Relaxed structures from a DFT study of these cases:
- the reaction Al(CF3COO)* + CF3COOH(g) → Al(CF3COO)2* + H* (on O) at a top Al atom (originally bonded to 3 O) on bare amorphous Al2O3
- a top Al atom (originally bonded to 3 O) carrying 1 CF3COO (the surface has 1 H on its O atoms) on bare amorphous Al2O3
- a top Al atom (originally bonded to 3 O) carrying 2 CF3COO (the surface has 2 H on its O atoms) on bare amorphous Al2O3

They can include metastable forms and reference structures, such as a clean host or a free molecule. Learned potentials proposed many of the starting structures, and made any amorphous part.

A slab (Al36C4F6H8O61), relaxed in r2SCAN+rVV10 with the first 52 atoms held:
115
Lattice="10.3634 0 0 -0.0736 10.699 0 0 0 30" pbc="T T F"
H 0.559 4.656 6
H 9.607 0.713 6.199
H 5.632 10.403 6.731
O 0.467 5.129 6.829
O 9.748 10.666 6.761
H 9.216 6.821 7.071
O 5.081 10.394 7.52
H 5.85 3.325 7.611
H 1.074 0.032 7.696
O 8.667 6.339 7.703
O 9.895 2.857 7.856
O 7.309 9.059 7.923
O 7.394 1.112 8.008
O 5.21 2.731 8.013
O 2.407 3.369 8.13
Al 9.449 4.684 8.081
Al 1.776 5.05 8.104
O 2.843 6.349 8.106
Al 8.641 10.293 8.097
O 1.708 0.529 8.281
Al 1.059 2.227 8.485
Al 5.694 1.061 8.626
O 7.882 4.029 8.639
O 9.609 8.793 8.656
Al 8.473 2.212 8.85
Al 5.698 9.097 8.78
Al 8.071 7.672 8.858
O 3.776 9.044 9.201
Al 3.864 3.176 9.336
O 0.419 4.942 9.326
O 9.387 0.712 9.424
Al 3.141 7.388 9.432
O 4.031 1.361 9.509
O 6.329 7.542 9.528
Al 2.936 10.63 9.5
O 5.972 10.427 9.972
Al 6.879 4.149 10.114
O 0.801 2.328 10.245
O 5.134 4.168 10.174
Al 10.305 8.272 10.16
O 1.593 7.613 10.329
O 9.011 7.104 10.36
O 7.605 2.534 10.503
O 2.728 4.054 10.619
Al 0.226 0.58 10.739
O 4.096 6.629 10.674
Al 0.954 4.024 10.781
O 1.936 10.629 10.955
O 7.274 5.504 11.122
Al 5.875 6.843 11.183
O 9.971 9.604 11.252
Al 4.009 4.947 11.604
Al 5.928 10.136 11.676
Al 8.945 6.043 11.777
Al 8.097 1.906 12.031
O 10.111 4.577 12.002
Al 1.793 7.165 12.049
O 9.786 1.392 12.179
O 6.325 8.41 12.152
O 7.265 0.405 12.515
O 0.056 7.333 12.454
O 4.418 10.517 12.522
O 2.425 5.605 12.579
O 5.2 5.991 12.663
Al 2.54 10.318 12.741
O 4.521 3.538 12.751
Al 10.06 9.01 12.931
O 2.495 8.467 12.983
O 2.352 1.47 13.203
O 7.537 2.966 13.263
Al 0.605 1.379 13.489
O 8.503 5.846 13.509
O 0.721 10.309 13.603
Al 3.48 2.622 13.847
Al 5.946 3.267 13.82
Al 9.773 4.523 13.841
Al 6.901 8.389 13.829
O 8.537 9.116 13.871
Al 7.845 0.035 14.194
Al 4.827 0.06 14.291
O 0.089 2.848 14.288
Al 2.337 5.301 14.314
Al 5.085 6.085 14.373
O 4.991 1.811 14.503
O 6.253 9.891 14.63
O 0.658 5.553 14.733
Al 2.672 8.341 14.839
O 3.302 9.981 14.793
O 2.862 3.808 14.903
O 6.028 4.67 14.932
O 3.446 6.644 14.877
O 6.469 7.096 14.887
Al 7.628 5.614 15.039
O 0.816 8.07 15.194
O 8.63 1.045 15.299
O 8.678 4.223 15.398
H 0.502 8.924 15.524
Al 9.258 2.608 15.585
Al 0.197 6.498 16.15
O 8.766 6.673 16.224
H 8.39 7.529 16.446
O 2.859 8.329 16.829
O 10.306 2.693 17.078
O 0.406 4.894 17.216
C 0.651 3.696 17.39
O 1.02 7.274 17.622
F 2.515 2.238 17.689
C 2.102 7.928 17.721
F 2.829 4.346 18.093
C 1.951 3.347 18.159
C 2.485 8.247 19.185
F 3.623 8.929 19.259
F 1.638 3.146 19.452
F 1.514 8.973 19.755
F 2.622 7.11 19.877

A slab (Al36C4F6H8O61), relaxed in r2SCAN+rVV10 with the first 52 atoms held:
115
Lattice="10.3634 0 0 -0.0736 10.699 0 0 0 30" pbc="T T F"
H 0.559 4.656 6
H 9.607 0.713 6.199
H 5.632 10.403 6.731
O 0.467 5.129 6.829
O 9.748 10.666 6.761
H 9.216 6.821 7.071
O 5.081 10.394 7.52
H 5.85 3.325 7.611
H 1.074 0.032 7.696
O 8.667 6.339 7.703
O 9.895 2.857 7.856
O 7.309 9.059 7.923
O 7.394 1.112 8.008
O 5.21 2.731 8.013
O 2.407 3.369 8.13
Al 9.449 4.684 8.081
Al 1.776 5.05 8.104
O 2.843 6.349 8.106
Al 8.641 10.293 8.097
O 1.708 0.529 8.281
Al 1.059 2.227 8.485
Al 5.694 1.061 8.626
O 7.882 4.029 8.639
O 9.609 8.793 8.656
Al 8.473 2.212 8.85
Al 5.698 9.097 8.78
Al 8.071 7.672 8.858
O 3.776 9.044 9.201
Al 3.864 3.176 9.336
O 0.419 4.942 9.326
O 9.387 0.712 9.424
Al 3.141 7.388 9.432
O 4.031 1.361 9.509
O 6.329 7.542 9.528
Al 2.936 10.63 9.5
O 5.972 10.427 9.972
Al 6.879 4.149 10.114
O 0.801 2.328 10.245
O 5.134 4.168 10.174
Al 10.305 8.272 10.16
O 1.593 7.613 10.329
O 9.011 7.104 10.36
O 7.605 2.534 10.503
O 2.728 4.054 10.619
Al 0.226 0.58 10.739
O 4.096 6.629 10.674
Al 0.954 4.024 10.781
O 1.936 10.629 10.955
O 7.274 5.504 11.122
Al 5.875 6.843 11.183
O 9.971 9.604 11.252
Al 4.009 4.947 11.604
Al 5.826 10.165 11.667
Al 8.924 6.03 11.759
O 10.2 4.719 11.895
Al 8.027 1.712 12.017
Al 1.839 7.205 12.075
O 9.761 1.385 12.179
O 6.232 8.425 12.152
O 7.137 0.334 12.449
O 0.087 7.326 12.514
O 5.221 5.941 12.622
O 4.367 10.58 12.614
O 4.492 3.493 12.742
O 2.431 5.649 12.699
Al 2.492 10.417 12.711
O 2.563 8.55 12.946
Al 10.1 9.025 12.928
O 2.228 1.516 13.344
O 7.531 2.795 13.446
O 8.634 5.601 13.549
O 0.772 10.291 13.568
Al 0.42 1.344 13.657
Al 10.236 4.803 13.669
Al 6.924 8.555 13.763
Al 3.422 2.642 13.912
Al 5.864 3.265 13.852
O 8.63 9.014 13.911
O -0.021 3.098 14.115
Al 5.195 6.158 14.32
Al 4.975 0.091 14.37
Al 2.459 5.456 14.5
O 4.964 1.855 14.579
Al 8.745 2.724 14.744
O 6.61 7.14 14.735
Al 2.773 8.416 14.767
O 6.464 9.988 14.804
O 9.178 1.052 14.94
O 6.099 4.713 14.865
O 0.751 5.643 14.912
O 3.637 6.759 14.915
O 2.948 3.904 14.951
O 3.621 9.878 15.047
Al 7.703 5.645 15.052
Al 8.207 10.292 15.08
O 1.255 8.133 15.491
O 8.4 4.062 15.834
O 8.842 6.644 16.127
Al 0.309 6.904 16.201
H 8.405 7.438 16.465
H 9.105 4.156 16.551
O 8.625 9.52 16.638
F 0.875 0.482 17.118
C 9.662 9.414 17.395
O -0.025 3.953 17.499
O 1.051 5.933 17.535
O 10.227 8.363 17.659
C 0.912 4.689 17.785
C 10.304 0.036 17.969
F 9.349 0.967 18.076
F 3.257 4.612 18.232
F 2.146 2.769 18.468
C 2.084 4.092 18.603
F 0.42 10.546 19.158
F 1.897 4.374 19.905

A slab (Al36C4F6H8O61), relaxed in r2SCAN+rVV10 with the first 52 atoms held:
115
Lattice="10.3634 0 0 -0.0736 10.699 0 0 0 30" pbc="T T F"
H 0.559 4.656 6
H 9.607 0.713 6.199
H 5.632 10.403 6.731
O 0.467 5.129 6.829
O 9.748 10.666 6.761
H 9.216 6.821 7.071
O 5.081 10.394 7.52
H 5.85 3.325 7.611
H 1.074 0.032 7.696
O 8.667 6.339 7.703
O 9.895 2.857 7.856
O 7.309 9.059 7.923
O 7.394 1.112 8.008
O 5.21 2.731 8.013
O 2.407 3.369 8.13
Al 9.449 4.684 8.081
Al 1.776 5.05 8.104
O 2.843 6.349 8.106
Al 8.641 10.293 8.097
O 1.708 0.529 8.281
Al 1.059 2.227 8.485
Al 5.694 1.061 8.626
O 7.882 4.029 8.639
O 9.609 8.793 8.656
Al 8.473 2.212 8.85
Al 5.698 9.097 8.78
Al 8.071 7.672 8.858
O 3.776 9.044 9.201
Al 3.864 3.176 9.336
O 0.419 4.942 9.326
O 9.387 0.712 9.424
Al 3.141 7.388 9.432
O 4.031 1.361 9.509
O 6.329 7.542 9.528
Al 2.936 10.63 9.5
O 5.972 10.427 9.972
Al 6.879 4.149 10.114
O 0.801 2.328 10.245
O 5.134 4.168 10.174
Al 10.305 8.272 10.16
O 1.593 7.613 10.329
O 9.011 7.104 10.36
O 7.605 2.534 10.503
O 2.728 4.054 10.619
Al 0.226 0.58 10.739
O 4.096 6.629 10.674
Al 0.954 4.024 10.781
O 1.936 10.629 10.955
O 7.274 5.504 11.122
Al 5.875 6.843 11.183
O 9.971 9.604 11.252
Al 4.009 4.947 11.604
Al 5.83 10.153 11.669
Al 8.91 6.019 11.766
O 10.231 4.749 11.909
Al 8.028 1.71 12.021
Al 1.835 7.191 12.069
O 9.769 1.375 12.186
O 6.25 8.425 12.157
O 7.147 0.322 12.431
O 0.099 7.357 12.525
O 5.225 5.933 12.611
O 4.366 10.556 12.637
O 2.471 5.647 12.673
Al 2.488 10.416 12.706
O 4.499 3.493 12.758
Al 10.074 9.044 12.916
O 2.579 8.524 12.966
O 2.229 1.492 13.351
O 7.534 2.769 13.454
O 8.614 5.588 13.543
O 0.784 10.264 13.594
Al 0.413 1.344 13.674
Al 10.225 4.844 13.697
Al 6.95 8.567 13.777
Al 3.43 2.624 13.906
Al 5.88 3.272 13.875
O 8.658 9.027 13.961
O -0.016 3.125 14.12
Al 5.248 6.139 14.307
Al 4.999 0.09 14.389
Al 2.494 5.418 14.461
O 4.964 1.849 14.586
O 6.598 7.161 14.714
Al 2.931 8.358 14.717
Al 8.753 2.719 14.753
O 0.822 5.792 14.827
O 6.491 10.012 14.805
O 9.223 1.041 14.936
O 2.898 3.86 14.946
O 6.119 4.713 14.879
O 3.664 6.719 14.903
Al 7.755 5.707 15.132
O 3.664 9.844 15.096
Al 8.233 10.284 15.15
O 1.393 8.178 15.665
O 8.363 3.994 15.872
O 8.866 6.577 16.115
Al 0.174 6.857 16.233
H 1.262 8.982 16.182
H 9.073 4.137 16.555
O 8.516 9.759 16.813
O 0.146 3.936 17.397
O 1.143 5.957 17.471
O 10.077 8.335 17.58
C 1.068 4.692 17.667
C 9.125 9.099 17.711
F 3.444 4.694 17.92
F 2.426 2.799 18.17
C 2.324 4.113 18.364
C 8.57 9.358 19.132
F 7.263 9.08 19.161
F 8.733 10.652 19.443
F 2.238 4.337 19.687
F 9.189 8.618 20.038

A slab (Al36C4F6H8O61), relaxed in r2SCAN+rVV10 with the first 52 atoms held:
115
Lattice="10.3634 0 0 -0.0736 10.699 0 0 0 30" pbc="T T F"
H 0.559 4.656 6
H 9.607 0.713 6.199
H 5.632 10.403 6.731
O 0.467 5.129 6.829
O 9.748 10.666 6.761
H 9.216 6.821 7.071
O 5.081 10.394 7.52
H 5.85 3.325 7.611
H 1.074 0.032 7.696
O 8.667 6.339 7.703
O 9.895 2.857 7.856
O 7.309 9.059 7.923
O 7.394 1.112 8.008
O 5.21 2.731 8.013
O 2.407 3.369 8.13
Al 9.449 4.684 8.081
Al 1.776 5.05 8.104
O 2.843 6.349 8.106
Al 8.641 10.293 8.097
O 1.708 0.529 8.281
Al 1.059 2.227 8.485
Al 5.694 1.061 8.626
O 7.882 4.029 8.639
O 9.609 8.793 8.656
Al 8.473 2.212 8.85
Al 5.698 9.097 8.78
Al 8.071 7.672 8.858
O 3.776 9.044 9.201
Al 3.864 3.176 9.336
O 0.419 4.942 9.326
O 9.387 0.712 9.424
Al 3.141 7.388 9.432
O 4.031 1.361 9.509
O 6.329 7.542 9.528
Al 2.936 10.63 9.5
O 5.972 10.427 9.972
Al 6.879 4.149 10.114
O 0.801 2.328 10.245
O 5.134 4.168 10.174
Al 10.305 8.272 10.16
O 1.593 7.613 10.329
O 9.011 7.104 10.36
O 7.605 2.534 10.503
O 2.728 4.054 10.619
Al 0.226 0.58 10.739
O 4.096 6.629 10.674
Al 0.954 4.024 10.781
O 1.936 10.629 10.955
O 7.274 5.504 11.122
Al 5.875 6.843 11.183
O 9.971 9.604 11.252
Al 4.009 4.947 11.604
Al 5.903 10.13 11.686
Al 8.942 6.023 11.763
Al 8.106 1.883 12.018
O 10.132 4.6 11.995
Al 1.837 7.162 12.047
O 9.8 1.369 12.195
O 6.294 8.408 12.172
O 7.306 0.352 12.441
O 0.117 7.334 12.478
O 2.446 5.613 12.63
O 5.208 5.964 12.648
O 4.405 10.514 12.596
O 4.512 3.492 12.736
Al 2.514 10.358 12.673
O 2.573 8.499 12.935
Al 10.073 8.99 12.905
O 2.313 1.411 13.307
O 7.5 2.835 13.31
O 8.538 5.861 13.486
Al 0.506 1.305 13.619
O 0.778 10.224 13.595
Al 5.922 3.235 13.837
Al 6.921 8.402 13.843
O 8.569 9.079 13.825
Al 3.461 2.604 13.864
Al 9.867 4.601 13.86
Al 7.956 0.028 14.093
O 0.219 2.94 14.258
Al 4.862 0.033 14.378
Al 2.367 5.319 14.393
Al 5.122 6.066 14.363
O 4.968 1.792 14.544
O 6.367 9.959 14.638
Al 2.771 8.304 14.713
O 0.696 5.584 14.84
O 2.96 3.837 14.923
O 6.069 4.661 14.91
O 3.515 6.668 14.885
O 6.486 7.095 14.87
O 9.078 0.99 14.971
Al 7.67 5.625 15.017
O 3.524 9.798 15.073
O 8.694 4.203 15.325
Al 9.352 2.632 15.497
O 1.137 8.066 15.506
H 0.744 8.924 15.706
O 8.819 6.662 16.131
Al 0.282 6.472 16.339
H 8.422 7.384 16.625
O 10.011 2.631 17.178
O 0.051 4.837 17.441
O 2.067 6.417 17.377
C 0.025 3.669 17.814
O 0.273 7.483 18.001
C 1.474 7.14 18.205
F 1.302 2.333 19.308
C 0.461 3.366 19.269
F 2.364 8.992 19.331
C 2.187 7.667 19.458
F 3.377 7.095 19.617
F 1.054 4.423 19.821
F 9.741 3.06 19.997
F 1.45 7.443 20.547

A slab (Al36C4F6H8O61), relaxed in r2SCAN+rVV10 with the first 52 atoms held:
115
Lattice="10.3634 0 0 -0.0736 10.699 0 0 0 30" pbc="T T F"
H 0.559 4.656 6
H 9.607 0.713 6.199
H 5.632 10.403 6.731
O 0.467 5.129 6.829
O 9.748 10.666 6.761
H 9.216 6.821 7.071
O 5.081 10.394 7.52
H 5.85 3.325 7.611
H 1.074 0.032 7.696
O 8.667 6.339 7.703
O 9.895 2.857 7.856
O 7.309 9.059 7.923
O 7.394 1.112 8.008
O 5.21 2.731 8.013
O 2.407 3.369 8.13
Al 9.449 4.684 8.081
Al 1.776 5.05 8.104
O 2.843 6.349 8.106
Al 8.641 10.293 8.097
O 1.708 0.529 8.281
Al 1.059 2.227 8.485
Al 5.694 1.061 8.626
O 7.882 4.029 8.639
O 9.609 8.793 8.656
Al 8.473 2.212 8.85
Al 5.698 9.097 8.78
Al 8.071 7.672 8.858
O 3.776 9.044 9.201
Al 3.864 3.176 9.336
O 0.419 4.942 9.326
O 9.387 0.712 9.424
Al 3.141 7.388 9.432
O 4.031 1.361 9.509
O 6.329 7.542 9.528
Al 2.936 10.63 9.5
O 5.972 10.427 9.972
Al 6.879 4.149 10.114
O 0.801 2.328 10.245
O 5.134 4.168 10.174
Al 10.305 8.272 10.16
O 1.593 7.613 10.329
O 9.011 7.104 10.36
O 7.605 2.534 10.503
O 2.728 4.054 10.619
Al 0.226 0.58 10.739
O 4.096 6.629 10.674
Al 0.954 4.024 10.781
O 1.936 10.629 10.955
O 7.274 5.504 11.122
Al 5.875 6.843 11.183
O 9.971 9.604 11.252
Al 4.009 4.947 11.604
Al 5.973 10.16 11.721
H 4.645 2.596 11.763
Al 8.946 6.027 11.791
Al 8.182 1.905 12.048
O 10.1 4.566 11.96
Al 1.826 7.193 12.044
O 9.858 1.348 12.198
O 6.287 8.399 12.178
O 4.418 3.238 12.444
O 0.109 7.343 12.51
O 7.263 0.473 12.62
O 2.394 5.623 12.591
O 4.44 10.548 12.594
O 5.179 5.806 12.66
Al 2.542 10.347 12.66
O 2.712 8.456 12.901
Al 10.015 9.009 12.916
O 7.837 3.07 13.303
O 2.356 1.396 13.441
O 8.552 5.772 13.539
O 0.906 10.108 13.473
Al 0.512 1.159 13.71
Al 9.722 4.339 13.757
Al 3.576 2.579 13.859
Al 6.883 8.349 13.876
O 8.525 9.042 13.867
O 0.15 2.827 14.319
Al 2.308 5.383 14.342
Al 4.917 0.003 14.383
Al 7.951 0.087 14.406
Al 5.022 5.735 14.391
O 5.01 1.769 14.548
Al 6.517 2.797 14.506
Al 2.951 8.311 14.648
O 3.404 4.104 14.66
O 6.347 9.849 14.709
O 0.646 5.368 14.844
O 6.389 6.935 14.771
O 9.574 0.641 14.882
O 3.513 6.646 14.912
O 6.155 4.462 15.024
Al 7.59 5.564 15.011
O 3.593 9.804 15.107
O 7.478 1.659 15.443
Al 9.163 2.319 15.463
O 8.841 4.195 15.537
O 1.394 8.124 15.582
Al 10.044 5.403 16.32
O 8.495 6.362 16.407
H 8.387 7.273 16.686
C 0.904 7.953 16.715
F 1.257 10.28 17.121
O 9.875 2.229 17.19
O 0.506 6.875 17.202
C 0.646 9.207 17.589
F 9.675 9.424 17.582
O 0.221 4.315 17.689
C 0.06 3.084 17.905
F 1.026 8.998 18.849
C 0.663 2.594 19.243
F 1.996 2.697 19.18
F 0.344 1.329 19.491
F 0.225 3.355 20.249
